Relaxed structures from a DFT study of an adlayer of PhEt on Mo(111)

They can include metastable forms and reference structures, such as a clean host or a free molecule. Learned potentials proposed many of the starting structures, and made any amorphous part.

A slab (C8H10Mo108), relaxed in rev-vdW-DF2 with the first 54 atoms held:
126
Lattice="13.3588 0 0 -6.6794 11.5691 0 0 0 30" pbc="T T F"
Mo 0 2.571 6
Mo 4.453 2.571 6
Mo 8.906 2.571 6
Mo -2.226 6.427 6
Mo 2.227 6.427 6
Mo 6.679 6.427 6
Mo -4.453 10.284 6
Mo 0 10.284 6
Mo 4.453 10.284 6
Mo 2.227 1.286 6.909
Mo 6.679 1.286 6.909
Mo 11.132 1.286 6.909
Mo 0 5.142 6.909
Mo 4.453 5.142 6.909
Mo 8.906 5.142 6.909
Mo -2.226 8.998 6.909
Mo 2.226 8.998 6.909
Mo 6.679 8.998 6.909
Mo 0 0 7.818
Mo 4.453 0 7.818
Mo 8.906 0 7.818
Mo -2.227 3.856 7.818
Mo 2.226 3.856 7.818
Mo 6.679 3.856 7.818
Mo -4.453 7.713 7.818
Mo 0 7.713 7.818
Mo 4.453 7.713 7.818
Mo 0 2.571 8.727
Mo 4.453 2.571 8.727
Mo 8.906 2.571 8.727
Mo -2.226 6.427 8.727
Mo 2.227 6.427 8.727
Mo 6.679 6.427 8.727
Mo -4.453 10.284 8.727
Mo 0 10.284 8.727
Mo 4.453 10.284 8.727
Mo 2.227 1.286 9.636
Mo 6.679 1.286 9.636
Mo 11.132 1.286 9.636
Mo 0 5.142 9.636
Mo 4.453 5.142 9.636
Mo 8.906 5.142 9.636
Mo -2.226 8.998 9.636
Mo 2.226 8.998 9.636
Mo 6.679 8.998 9.636
Mo 0 0 10.545
Mo 4.453 0 10.545
Mo 8.906 0 10.545
Mo -2.227 3.856 10.545
Mo 2.226 3.856 10.545
Mo 6.679 3.856 10.545
Mo -4.453 7.713 10.545
Mo 0 7.713 10.545
Mo 4.453 7.713 10.545
Mo -4.454 10.284 11.45
Mo 0.003 2.573 11.463
Mo 4.45 2.574 11.463
Mo 8.905 2.573 11.461
Mo -2.221 6.429 11.464
Mo 2.228 6.426 11.466
Mo 6.676 6.428 11.464
Mo 0.001 10.279 11.462
Mo 4.452 10.28 11.461
Mo 2.228 1.287 12.402
Mo 6.68 1.285 12.394
Mo 11.133 1.286 12.393
Mo 0.009 5.142 12.396
Mo 4.448 5.142 12.394
Mo 8.908 5.144 12.396
Mo -2.224 8.997 12.406
Mo 2.228 8.991 12.394
Mo 6.678 8.996 12.406
Mo 4.454 0 13.264
Mo 13.356 0 13.262
Mo 2.227 3.832 13.305
Mo -2.22 3.861 13.293
Mo 6.68 3.86 13.293
Mo -4.453 7.713 13.27
Mo -0.015 7.72 13.306
Mo 4.469 7.718 13.307
Mo 2.226 11.565 13.289
Mo 4.455 2.562 14.245
Mo -4.454 10.283 14.163
Mo 0.004 2.566 14.265
Mo 8.909 2.568 14.257
Mo -2.238 6.435 14.267
Mo 2.225 6.416 14.281
Mo 6.691 6.432 14.265
Mo -0.001 10.288 14.261
Mo 4.452 10.286 14.266
Mo 6.689 1.295 15.013
Mo 11.118 1.296 15.011
Mo 0.006 5.135 15.024
Mo 4.454 5.134 15.019
Mo 8.912 5.129 15.019
Mo 2.228 8.998 15.016
Mo 2.225 1.242 15.113
Mo -2.244 9.014 15.111
Mo 6.697 9.013 15.111
Mo -2.215 3.864 15.742
Mo 6.68 3.866 15.737
Mo 2.227 11.557 15.739
Mo 4.455 0.007 15.764
Mo 13.333 0.007 15.751
Mo 2.232 3.901 15.785
Mo -4.451 7.709 15.767
Mo 0.038 7.691 15.754
Mo 4.416 7.687 15.753
H 3.565 3.019 17.424
C 1.465 0.008 17.511
C 2.94 0.063 17.547
C -5.171 9.049 17.545
C -3.732 9.077 17.549
C -5.917 10.303 17.524
C -3.02 10.356 17.536
H 0.966 0.809 18.074
H 7.703 8.214 18.07
H -3.221 8.26 18.077
H -2.076 10.348 18.102
H 6.485 10.286 18.062
H 1.954 2.63 18.21
C 3.053 2.564 18.309
H 4.644 1.116 18.376
C 3.54 1.124 18.476
H 3.339 3.183 19.173
H 3.334 0.803 19.518

A slab (C8H10Mo108), relaxed in rev-vdW-DF2 with the first 54 atoms held:
126
Lattice="13.3588 0 0 -6.6794 11.5691 0 0 0 30" pbc="T T F"
Mo 0 2.571 6
Mo 4.453 2.571 6
Mo 8.906 2.571 6
Mo -2.226 6.427 6
Mo 2.227 6.427 6
Mo 6.679 6.427 6
Mo -4.453 10.284 6
Mo 0 10.284 6
Mo 4.453 10.284 6
Mo 2.227 1.286 6.909
Mo 6.679 1.286 6.909
Mo 11.132 1.286 6.909
Mo 0 5.142 6.909
Mo 4.453 5.142 6.909
Mo 8.906 5.142 6.909
Mo -2.226 8.998 6.909
Mo 2.226 8.998 6.909
Mo 6.679 8.998 6.909
Mo 0 0 7.818
Mo 4.453 0 7.818
Mo 8.906 0 7.818
Mo -2.227 3.856 7.818
Mo 2.226 3.856 7.818
Mo 6.679 3.856 7.818
Mo -4.453 7.713 7.818
Mo 0 7.713 7.818
Mo 4.453 7.713 7.818
Mo 0 2.571 8.727
Mo 4.453 2.571 8.727
Mo 8.906 2.571 8.727
Mo -2.226 6.427 8.727
Mo 2.227 6.427 8.727
Mo 6.679 6.427 8.727
Mo -4.453 10.284 8.727
Mo 0 10.284 8.727
Mo 4.453 10.284 8.727
Mo 2.227 1.286 9.636
Mo 6.679 1.286 9.636
Mo 11.132 1.286 9.636
Mo 0 5.142 9.636
Mo 4.453 5.142 9.636
Mo 8.906 5.142 9.636
Mo -2.226 8.998 9.636
Mo 2.226 8.998 9.636
Mo 6.679 8.998 9.636
Mo 0 0 10.545
Mo 4.453 0 10.545
Mo 8.906 0 10.545
Mo -2.227 3.856 10.545
Mo 2.226 3.856 10.545
Mo 6.679 3.856 10.545
Mo -4.453 7.713 10.545
Mo 0 7.713 10.545
Mo 4.453 7.713 10.545
Mo 0 2.567 11.463
Mo 4.452 2.569 11.453
Mo 8.905 2.569 11.467
Mo -2.227 6.426 11.461
Mo 2.23 6.428 11.461
Mo 6.677 6.43 11.464
Mo -4.457 10.283 11.462
Mo 0.004 10.285 11.461
Mo 4.454 10.287 11.465
Mo 2.225 1.283 12.408
Mo 6.682 1.284 12.405
Mo 11.133 1.283 12.399
Mo 0.004 5.136 12.397
Mo 4.456 5.14 12.398
Mo 8.903 5.14 12.398
Mo -2.226 8.996 12.39
Mo 2.234 9.001 12.391
Mo 6.675 9.001 12.395
Mo 0.017 0.013 13.307
Mo 8.889 0.014 13.306
Mo 2.228 3.85 13.271
Mo 6.676 3.858 13.271
Mo 11.132 3.854 13.297
Mo -4.453 7.71 13.291
Mo 0.006 7.709 13.291
Mo 4.453 7.7 13.294
Mo -2.227 11.563 13.261
Mo 4.465 2.558 14.168
Mo 6.687 6.415 14.248
Mo 0.011 2.578 14.276
Mo 8.879 2.582 14.269
Mo -2.218 6.42 14.254
Mo 2.221 6.428 14.261
Mo -4.454 10.284 14.261
Mo -0.004 10.278 14.256
Mo 4.456 10.288 14.283
Mo 11.129 1.296 15.018
Mo 0.001 5.145 15.022
Mo 8.92 5.15 15.026
Mo -2.22 8.971 15.009
Mo 2.225 8.996 15.016
Mo 6.682 8.993 15.018
Mo 2.256 1.298 15.12
Mo 6.656 1.298 15.116
Mo 4.441 5.127 15.065
Mo -2.221 3.846 15.745
Mo -4.452 7.72 15.736
Mo 0.017 7.71 15.743
Mo 4.451 7.764 15.747
Mo 2.259 3.868 15.771
Mo 6.659 3.863 15.824
Mo -2.229 11.526 15.753
Mo 2.265 11.545 15.752
Mo 6.643 11.549 15.754
H 6.918 5.19 17.429
C 5.141 1.193 17.549
C 3.691 1.263 17.532
C 3.023 2.565 17.54
C 5.924 2.428 17.575
C 5.267 3.708 17.645
C 3.81 3.784 17.581
H 4.699 6.449 17.828
H 5.583 0.35 18.099
H 3.159 0.461 18.06
H 6.894 2.353 18.082
H 2.062 2.594 18.072
H 3.354 4.632 18.105
C 6.119 4.839 18.189
C 5.388 6.099 18.627
H 6.094 6.912 18.841
H 6.745 4.46 19.016
H 4.777 5.914 19.523

A slab (C8H10Mo108), relaxed in rev-vdW-DF2 with the first 54 atoms held:
126
Lattice="13.3588 0 0 -6.6794 11.5691 0 0 0 30" pbc="T T F"
Mo 0 2.571 6
Mo 4.453 2.571 6
Mo 8.906 2.571 6
Mo -2.226 6.427 6
Mo 2.227 6.427 6
Mo 6.679 6.427 6
Mo -4.453 10.284 6
Mo 0 10.284 6
Mo 4.453 10.284 6
Mo 2.227 1.286 6.909
Mo 6.679 1.286 6.909
Mo 11.132 1.286 6.909
Mo 0 5.142 6.909
Mo 4.453 5.142 6.909
Mo 8.906 5.142 6.909
Mo -2.226 8.998 6.909
Mo 2.226 8.998 6.909
Mo 6.679 8.998 6.909
Mo 0 0 7.818
Mo 4.453 0 7.818
Mo 8.906 0 7.818
Mo -2.227 3.856 7.818
Mo 2.226 3.856 7.818
Mo 6.679 3.856 7.818
Mo -4.453 7.713 7.818
Mo 0 7.713 7.818
Mo 4.453 7.713 7.818
Mo 0 2.571 8.727
Mo 4.453 2.571 8.727
Mo 8.906 2.571 8.727
Mo -2.226 6.427 8.727
Mo 2.227 6.427 8.727
Mo 6.679 6.427 8.727
Mo -4.453 10.284 8.727
Mo 0 10.284 8.727
Mo 4.453 10.284 8.727
Mo 2.227 1.286 9.636
Mo 6.679 1.286 9.636
Mo 11.132 1.286 9.636
Mo 0 5.142 9.636
Mo 4.453 5.142 9.636
Mo 8.906 5.142 9.636
Mo -2.226 8.998 9.636
Mo 2.226 8.998 9.636
Mo 6.679 8.998 9.636
Mo 0 0 10.545
Mo 4.453 0 10.545
Mo 8.906 0 10.545
Mo -2.227 3.856 10.545
Mo 2.226 3.856 10.545
Mo 6.679 3.856 10.545
Mo -4.453 7.713 10.545
Mo 0 7.713 10.545
Mo 4.453 7.713 10.545
Mo 0 2.567 11.463
Mo 4.452 2.569 11.453
Mo 8.905 2.569 11.467
Mo -2.227 6.426 11.461
Mo 2.23 6.428 11.461
Mo 6.677 6.43 11.464
Mo -4.457 10.284 11.462
Mo 0.004 10.285 11.461
Mo 4.454 10.287 11.465
Mo 2.225 1.283 12.408
Mo 6.682 1.284 12.405
Mo 11.133 1.283 12.398
Mo 0.004 5.136 12.397
Mo 4.456 5.14 12.398
Mo 8.903 5.14 12.398
Mo -2.226 8.996 12.391
Mo 2.234 9.001 12.391
Mo 6.676 9.002 12.394
Mo 0.017 0.013 13.307
Mo 8.889 0.014 13.306
Mo 2.227 3.85 13.271
Mo 6.676 3.858 13.271
Mo 11.131 3.854 13.297
Mo -4.452 7.71 13.291
Mo 0.006 7.709 13.291
Mo 4.454 7.701 13.294
Mo -2.227 11.563 13.261
Mo 4.465 2.559 14.168
Mo 6.687 6.415 14.248
Mo 0.01 2.578 14.276
Mo 8.878 2.582 14.269
Mo -2.218 6.42 14.253
Mo 2.221 6.428 14.261
Mo -4.454 10.285 14.261
Mo -0.004 10.279 14.256
Mo 4.456 10.288 14.283
Mo 11.129 1.296 15.018
Mo 0 5.145 15.022
Mo 8.92 5.151 15.026
Mo -2.22 8.972 15.009
Mo 2.225 8.996 15.015
Mo 6.682 8.993 15.018
Mo 2.256 1.298 15.12
Mo 6.656 1.298 15.116
Mo 4.441 5.127 15.066
Mo 11.137 3.846 15.745
Mo -4.452 7.72 15.736
Mo 0.017 7.71 15.743
Mo 4.451 7.765 15.747
Mo 2.257 3.867 15.771
Mo 6.66 3.865 15.824
Mo -2.227 11.528 15.754
Mo 2.265 11.545 15.752
Mo 6.643 11.549 15.754
H 6.907 5.201 17.42
C 3.694 1.264 17.536
C 3.022 2.565 17.54
C 5.143 1.198 17.552
C 5.923 2.435 17.576
C 5.264 3.714 17.642
C 3.805 3.786 17.579
H 4.687 6.452 17.82
H 5.588 0.356 18.1
H 3.162 0.461 18.061
H 6.892 2.364 18.085
H 2.061 2.591 18.073
H 3.349 4.632 18.106
C 6.112 4.847 18.184
C 5.378 6.106 18.62
H 6.08 6.922 18.834
H 6.741 4.472 19.01
H 4.765 5.92 19.515

A slab (C8H10Mo108), relaxed in rev-vdW-DF2 with the first 54 atoms held:
126
Lattice="13.3588 0 0 -6.6794 11.5691 0 0 0 30" pbc="T T F"
Mo 0 2.571 6
Mo 4.453 2.571 6
Mo 8.906 2.571 6
Mo -2.226 6.427 6
Mo 2.227 6.427 6
Mo 6.679 6.427 6
Mo -4.453 10.284 6
Mo 0 10.284 6
Mo 4.453 10.284 6
Mo 2.227 1.286 6.909
Mo 6.679 1.286 6.909
Mo 11.132 1.286 6.909
Mo 0 5.142 6.909
Mo 4.453 5.142 6.909
Mo 8.906 5.142 6.909
Mo -2.226 8.998 6.909
Mo 2.226 8.998 6.909
Mo 6.679 8.998 6.909
Mo 0 0 7.818
Mo 4.453 0 7.818
Mo 8.906 0 7.818
Mo -2.227 3.856 7.818
Mo 2.226 3.856 7.818
Mo 6.679 3.856 7.818
Mo -4.453 7.713 7.818
Mo 0 7.713 7.818
Mo 4.453 7.713 7.818
Mo 0 2.571 8.727
Mo 4.453 2.571 8.727
Mo 8.906 2.571 8.727
Mo -2.226 6.427 8.727
Mo 2.227 6.427 8.727
Mo 6.679 6.427 8.727
Mo -4.453 10.284 8.727
Mo 0 10.284 8.727
Mo 4.453 10.284 8.727
Mo 2.227 1.286 9.636
Mo 6.679 1.286 9.636
Mo 11.132 1.286 9.636
Mo 0 5.142 9.636
Mo 4.453 5.142 9.636
Mo 8.906 5.142 9.636
Mo -2.226 8.998 9.636
Mo 2.226 8.998 9.636
Mo 6.679 8.998 9.636
Mo 0 0 10.545
Mo 4.453 0 10.545
Mo 8.906 0 10.545
Mo -2.227 3.856 10.545
Mo 2.226 3.856 10.545
Mo 6.679 3.856 10.545
Mo -4.453 7.713 10.545
Mo 0 7.713 10.545
Mo 4.453 7.713 10.545
Mo 0.001 2.567 11.461
Mo 4.453 2.567 11.461
Mo 8.905 2.572 11.451
Mo -2.229 6.43 11.463
Mo 2.225 6.428 11.461
Mo 6.682 6.43 11.462
Mo -4.45 10.282 11.465
Mo -0.003 10.285 11.465
Mo 4.456 10.285 11.463
Mo 2.229 1.278 12.393
Mo 6.68 1.283 12.406
Mo 11.132 1.285 12.403
Mo -0.004 5.142 12.396
Mo 4.454 5.142 12.392
Mo 8.907 5.144 12.408
Mo -2.229 9 12.398
Mo 2.227 9 12.398
Mo 6.686 9.001 12.396
Mo 4.472 0.01 13.306
Mo 8.907 0 13.272
Mo 13.345 0.009 13.301
Mo -2.227 3.859 13.269
Mo 2.225 3.853 13.29
Mo 6.679 3.858 13.263
Mo 0 7.713 13.295
Mo 4.455 7.715 13.289
Mo 8.906 7.692 13.307
Mo 8.9 2.571 14.167
Mo -0.001 2.577 14.257
Mo 4.455 2.577 14.265
Mo -2.226 6.418 14.268
Mo 2.225 6.423 14.256
Mo 6.68 6.426 14.268
Mo -4.452 10.281 14.285
Mo 0.013 10.29 14.266
Mo 4.441 10.29 14.258
Mo 2.228 1.289 15.016
Mo 0.011 5.144 15.02
Mo 4.435 5.15 15.011
Mo -2.219 8.997 15.019
Mo 2.229 8.98 15.018
Mo 6.673 8.999 15.018
Mo 6.705 1.297 15.114
Mo 11.119 1.301 15.09
Mo 8.905 5.112 15.12
Mo 2.226 3.843 15.742
Mo -0.009 7.717 15.742
Mo 4.46 7.713 15.737
Mo -6.645 11.553 15.749
Mo 8.906 0.006 15.791
Mo -2.219 3.847 15.767
Mo 6.655 3.871 15.755
Mo -4.451 7.755 15.754
Mo -2.262 11.548 15.752
C 8.132 1.347 17.548
C 7.418 2.625 17.543
C 9.627 3.839 17.541
C 8.163 3.867 17.535
C 9.577 1.311 17.588
C 10.324 2.569 17.563
H 3.185 10.725 17.852
H 11.299 0.135 18.119
H 7.611 0.531 18.066
H 11.28 2.547 18.105
H 6.464 2.63 18.089
H 7.709 4.714 18.066
H 10.11 4.669 18.073
C 10.209 0.126 18.3
C 9.914 0.087 19.806
H 2.158 11.554 20.002
H 10.259 1.015 20.287
H 3.75 10.808 20.28

A slab (C8H10Mo108), relaxed in rev-vdW-DF2 with the first 54 atoms held:
126
Lattice="13.3588 0 0 -6.6794 11.5691 0 0 0 30" pbc="T T F"
Mo 0 2.571 6
Mo 4.453 2.571 6
Mo 8.906 2.571 6
Mo -2.226 6.427 6
Mo 2.227 6.427 6
Mo 6.679 6.427 6
Mo -4.453 10.284 6
Mo 0 10.284 6
Mo 4.453 10.284 6
Mo 2.227 1.286 6.909
Mo 6.679 1.286 6.909
Mo 11.132 1.286 6.909
Mo 0 5.142 6.909
Mo 4.453 5.142 6.909
Mo 8.906 5.142 6.909
Mo -2.226 8.998 6.909
Mo 2.226 8.998 6.909
Mo 6.679 8.998 6.909
Mo 0 0 7.818
Mo 4.453 0 7.818
Mo 8.906 0 7.818
Mo -2.227 3.856 7.818
Mo 2.226 3.856 7.818
Mo 6.679 3.856 7.818
Mo -4.453 7.713 7.818
Mo 0 7.713 7.818
Mo 4.453 7.713 7.818
Mo 0 2.571 8.727
Mo 4.453 2.571 8.727
Mo 8.906 2.571 8.727
Mo -2.226 6.427 8.727
Mo 2.227 6.427 8.727
Mo 6.679 6.427 8.727
Mo -4.453 10.284 8.727
Mo 0 10.284 8.727
Mo 4.453 10.284 8.727
Mo 2.227 1.286 9.636
Mo 6.679 1.286 9.636
Mo 11.132 1.286 9.636
Mo 0 5.142 9.636
Mo 4.453 5.142 9.636
Mo 8.906 5.142 9.636
Mo -2.226 8.998 9.636
Mo 2.226 8.998 9.636
Mo 6.679 8.998 9.636
Mo 0 0 10.545
Mo 4.453 0 10.545
Mo 8.906 0 10.545
Mo -2.227 3.856 10.545
Mo 2.226 3.856 10.545
Mo 6.679 3.856 10.545
Mo -4.453 7.713 10.545
Mo 0 7.713 10.545
Mo 4.453 7.713 10.545
Mo -0.002 2.571 11.463
Mo 4.454 2.571 11.458
Mo 8.904 2.572 11.466
Mo -2.229 6.426 11.466
Mo 2.228 6.424 11.463
Mo 6.681 6.424 11.466
Mo -4.452 10.28 11.464
Mo -0.002 10.285 11.463
Mo 4.457 10.286 11.461
Mo 2.227 1.283 12.391
Mo 6.676 1.289 12.392
Mo 11.136 1.292 12.399
Mo -0.003 5.141 12.396
Mo 4.455 5.136 12.391
Mo 8.916 5.146 12.38
Mo -2.227 8.995 12.396
Mo 2.229 8.999 12.393
Mo 6.688 8.996 12.399
Mo 2.224 3.86 13.287
Mo 6.698 3.867 13.301
Mo 11.107 3.876 13.291
Mo 0.002 7.713 13.283
Mo 4.456 7.715 13.29
Mo 8.913 7.681 13.295
Mo -2.224 11.565 13.286
Mo 2.231 11.567 13.29
Mo 6.676 11.566 13.287
Mo 8.908 2.574 14.23
Mo -2.21 6.434 14.236
Mo 6.685 6.426 14.237
Mo -0.006 2.578 14.268
Mo 4.443 2.564 14.26
Mo 2.236 6.424 14.276
Mo -4.449 10.275 14.271
Mo 0.006 10.292 14.274
Mo 4.457 10.283 14.276
Mo 2.217 1.279 15.005
Mo 6.683 1.3 15.023
Mo 11.129 1.303 15.022
Mo 4.465 5.137 15.023
Mo -0.003 5.15 15.028
Mo -2.219 8.989 15.026
Mo 2.225 8.994 15.019
Mo 6.693 8.985 15.021
Mo 8.884 5.129 15.153
Mo 0.002 -0.001 15.736
Mo 4.451 0.011 15.735
Mo 2.236 3.845 15.737
Mo 0.028 7.733 15.745
Mo 4.449 7.719 15.735
Mo 2.233 11.557 15.735
Mo 6.569 3.794 15.804
Mo -2.142 3.869 15.83
Mo -4.399 7.781 15.83
C 8.282 4.773 17.293
C 9.533 4.061 17.49
C 8.33 6.211 17.486
H 9.454 2.976 17.616
H 7.362 6.712 17.611
H 7.355 4.258 17.699
H -0.975 7.336 17.818
C -2.654 4.734 17.999
C -3.842 6.859 17.986
C -2.656 6.125 18.237
H -1.856 4.126 18.443
H -3.933 7.855 18.44
C -1.441 6.846 18.726
H 0.043 5.249 18.76
H -1.748 7.706 19.345
C -0.372 6.019 19.428
H 0.461 6.662 19.742
H -0.777 5.524 20.324

A slab (C16H20Mo108), relaxed in rev-vdW-DF2 with the first 54 atoms held:
144
Lattice="13.3588 0 0 -6.6794 11.5691 0 0 0 30" pbc="T T F"
Mo 0 2.571 6
Mo 4.453 2.571 6
Mo 8.906 2.571 6
Mo -2.226 6.427 6
Mo 2.227 6.427 6
Mo 6.679 6.427 6
Mo -4.453 10.284 6
Mo 0 10.284 6
Mo 4.453 10.284 6
Mo 2.227 1.286 6.909
Mo 6.679 1.286 6.909
Mo 11.132 1.286 6.909
Mo 0 5.142 6.909
Mo 4.453 5.142 6.909
Mo 8.906 5.142 6.909
Mo -2.226 8.998 6.909
Mo 2.226 8.998 6.909
Mo 6.679 8.998 6.909
Mo 0 0 7.818
Mo 4.453 0 7.818
Mo 8.906 0 7.818
Mo -2.227 3.856 7.818
Mo 2.226 3.856 7.818
Mo 6.679 3.856 7.818
Mo -4.453 7.713 7.818
Mo 0 7.713 7.818
Mo 4.453 7.713 7.818
Mo 0 2.571 8.727
Mo 4.453 2.571 8.727
Mo 8.906 2.571 8.727
Mo -2.226 6.427 8.727
Mo 2.227 6.427 8.727
Mo 6.679 6.427 8.727
Mo -4.453 10.284 8.727
Mo 0 10.284 8.727
Mo 4.453 10.284 8.727
Mo 2.227 1.286 9.636
Mo 6.679 1.286 9.636
Mo 11.132 1.286 9.636
Mo 0 5.142 9.636
Mo 4.453 5.142 9.636
Mo 8.906 5.142 9.636
Mo -2.226 8.998 9.636
Mo 2.226 8.998 9.636
Mo 6.679 8.998 9.636
Mo 0 0 10.545
Mo 4.453 0 10.545
Mo 8.906 0 10.545
Mo -2.227 3.856 10.545
Mo 2.226 3.856 10.545
Mo 6.679 3.856 10.545
Mo -4.453 7.713 10.545
Mo 0 7.713 10.545
Mo 4.453 7.713 10.545
Mo 0.002 2.569 11.462
Mo 4.451 2.57 11.461
Mo 8.905 2.573 11.452
Mo -2.226 6.431 11.464
Mo 2.225 6.428 11.465
Mo 6.679 6.43 11.462
Mo -4.452 10.282 11.459
Mo -0.002 10.282 11.464
Mo 4.455 10.283 11.463
Mo 2.229 1.28 12.396
Mo 6.681 1.282 12.394
Mo 11.132 1.284 12.393
Mo 0.003 5.143 12.388
Mo 4.449 5.143 12.383
Mo 8.908 5.145 12.398
Mo -2.225 8.998 12.405
Mo 2.228 8.995 12.389
Mo 6.683 8.999 12.4
Mo 4.472 0.01 13.281
Mo 13.344 0.008 13.277
Mo 2.223 3.83 13.305
Mo -2.223 3.863 13.276
Mo 6.677 3.862 13.266
Mo -0.02 7.723 13.313
Mo 4.472 7.724 13.308
Mo 8.906 7.692 13.286
Mo 2.225 11.567 13.276
Mo -0.001 2.571 14.231
Mo 4.458 2.57 14.217
Mo 8.901 2.569 14.15
Mo -2.235 6.421 14.243
Mo 2.221 6.416 14.242
Mo 6.688 6.43 14.235
Mo -4.451 10.279 14.166
Mo 0.013 10.296 14.238
Mo 4.443 10.293 14.238
Mo 0.022 5.143 15.019
Mo 4.426 5.149 15.004
Mo 2.23 8.975 15.013
Mo 2.228 1.251 15.103
Mo 6.715 1.313 15.115
Mo 11.105 1.31 15.084
Mo 8.908 5.094 15.124
Mo -2.245 9.017 15.113
Mo 6.697 9.015 15.111
Mo 6.644 3.883 15.748
Mo 4.425 7.694 15.749
Mo -0.003 0.004 15.764
Mo 4.443 0.007 15.777
Mo -2.205 3.849 15.767
Mo 2.224 3.882 15.781
Mo -4.453 7.713 15.777
Mo 0.02 7.703 15.756
Mo 2.226 11.563 15.788
H 3.578 2.984 17.433
C 8.122 1.341 17.527
C 7.402 2.62 17.513
C 10.316 2.573 17.541
C 9.616 3.845 17.511
C 8.149 3.87 17.502
C -5.168 9.031 17.549
C -3.726 9.051 17.549
C -5.909 10.291 17.539
C -3.008 10.329 17.537
C -5.201 11.56 17.534
C 2.956 0.036 17.561
C 9.571 1.312 17.57
H 3.19 10.734 17.884
H 11.294 0.167 18.132
H 7.609 0.534 18.068
H 0.988 0.794 18.102
H 6.469 2.628 18.095
H 11.259 2.556 18.105
H 7.699 4.701 18.062
H 10.09 4.667 18.065
H -3.22 8.234 18.082
H 7.704 8.201 18.081
H -2.062 10.313 18.1
H 6.497 10.269 18.085
C 10.204 0.146 18.313
C 3.105 2.533 18.34
H 2.005 2.611 18.283
H 4.682 1.065 18.366
C 3.579 1.087 18.487
H 3.43 3.148 19.193
H 3.397 0.759 19.531
C 9.909 0.138 19.819
H 8.833 0.032 20.017
H 10.244 1.081 20.279
H 3.751 10.875 20.315

A slab (C16H20Mo108), relaxed in rev-vdW-DF2 with the first 54 atoms held:
144
Lattice="13.3588 0 0 -6.6794 11.5691 0 0 0 30" pbc="T T F"
Mo 0 2.571 6
Mo 4.453 2.571 6
Mo 8.906 2.571 6
Mo -2.226 6.427 6
Mo 2.227 6.427 6
Mo 6.679 6.427 6
Mo -4.453 10.284 6
Mo 0 10.284 6
Mo 4.453 10.284 6
Mo 2.227 1.286 6.909
Mo 6.679 1.286 6.909
Mo 11.132 1.286 6.909
Mo 0 5.142 6.909
Mo 4.453 5.142 6.909
Mo 8.906 5.142 6.909
Mo -2.226 8.998 6.909
Mo 2.226 8.998 6.909
Mo 6.679 8.998 6.909
Mo 0 0 7.818
Mo 4.453 0 7.818
Mo 8.906 0 7.818
Mo -2.227 3.856 7.818
Mo 2.226 3.856 7.818
Mo 6.679 3.856 7.818
Mo -4.453 7.713 7.818
Mo 0 7.713 7.818
Mo 4.453 7.713 7.818
Mo 0 2.571 8.727
Mo 4.453 2.571 8.727
Mo 8.906 2.571 8.727
Mo -2.226 6.427 8.727
Mo 2.227 6.427 8.727
Mo 6.679 6.427 8.727
Mo -4.453 10.284 8.727
Mo 0 10.284 8.727
Mo 4.453 10.284 8.727
Mo 2.227 1.286 9.636
Mo 6.679 1.286 9.636
Mo 11.132 1.286 9.636
Mo 0 5.142 9.636
Mo 4.453 5.142 9.636
Mo 8.906 5.142 9.636
Mo -2.226 8.998 9.636
Mo 2.226 8.998 9.636
Mo 6.679 8.998 9.636
Mo 0 0 10.545
Mo 4.453 0 10.545
Mo 8.906 0 10.545
Mo -2.227 3.856 10.545
Mo 2.226 3.856 10.545
Mo 6.679 3.856 10.545
Mo -4.453 7.713 10.545
Mo 0 7.713 10.545
Mo 4.453 7.713 10.545
Mo 0.002 2.569 11.462
Mo 4.451 2.57 11.461
Mo 8.905 2.573 11.452
Mo -2.226 6.431 11.464
Mo 2.225 6.428 11.465
Mo 6.679 6.43 11.463
Mo -4.451 10.282 11.459
Mo -0.002 10.282 11.465
Mo 4.455 10.283 11.464
Mo 2.229 1.28 12.395
Mo 6.681 1.283 12.394
Mo 11.132 1.284 12.392
Mo 0.002 5.143 12.388
Mo 4.449 5.144 12.383
Mo 8.908 5.145 12.398
Mo -2.225 8.998 12.405
Mo 2.228 8.996 12.389
Mo 6.683 8.999 12.4
Mo 4.472 0.01 13.281
Mo 13.344 0.008 13.276
Mo 2.223 3.83 13.305
Mo -2.223 3.863 13.277
Mo 6.677 3.862 13.266
Mo -0.02 7.723 13.314
Mo 4.472 7.724 13.308
Mo 8.906 7.692 13.286
Mo 2.225 11.567 13.276
Mo -0.001 2.572 14.231
Mo 4.458 2.571 14.217
Mo 8.901 2.569 14.15
Mo -2.235 6.421 14.243
Mo 2.22 6.417 14.242
Mo 6.688 6.43 14.236
Mo -4.451 10.279 14.166
Mo 0.013 10.297 14.238
Mo 4.442 10.293 14.238
Mo 0.022 5.143 15.019
Mo 4.426 5.149 15.004
Mo 2.23 8.975 15.013
Mo 2.228 1.252 15.103
Mo 6.715 1.314 15.114
Mo 11.105 1.31 15.082
Mo 8.908 5.094 15.124
Mo -2.245 9.017 15.113
Mo 6.696 9.016 15.111
Mo 6.644 3.883 15.748
Mo 4.424 7.694 15.749
Mo -0.003 0.005 15.763
Mo 4.442 0.007 15.777
Mo -2.206 3.849 15.768
Mo 2.224 3.883 15.782
Mo -4.453 7.714 15.777
Mo 0.019 7.703 15.756
Mo 2.225 11.565 15.789
H 3.579 2.986 17.432
C 8.119 1.345 17.529
C 7.4 2.623 17.515
C 10.314 2.574 17.544
C 9.616 3.847 17.512
C 8.149 3.873 17.502
C -5.168 9.032 17.549
C -3.727 9.053 17.549
C -5.91 10.291 17.538
C -3.009 10.331 17.538
C -5.202 11.561 17.533
C 2.954 0.038 17.561
C 9.567 1.314 17.572
H 3.191 10.733 17.864
H 11.291 0.168 18.127
H 7.605 0.537 18.069
H 0.986 0.795 18.102
H 6.467 2.634 18.097
H 11.258 2.556 18.108
H 7.7 4.705 18.062
H 10.091 4.668 18.066
H -3.22 8.236 18.082
H 7.704 8.202 18.08
H -2.063 10.316 18.1
H 6.496 10.269 18.085
C 10.2 0.143 18.305
C 3.102 2.536 18.337
H 2.002 2.612 18.276
H 4.68 1.068 18.367
C 3.576 1.089 18.486
H 3.424 3.151 19.191
H 3.392 0.763 19.531
C 9.902 0.115 19.81
H 8.825 0.005 20.004
H 10.236 1.051 20.283
H 3.742 10.845 20.295
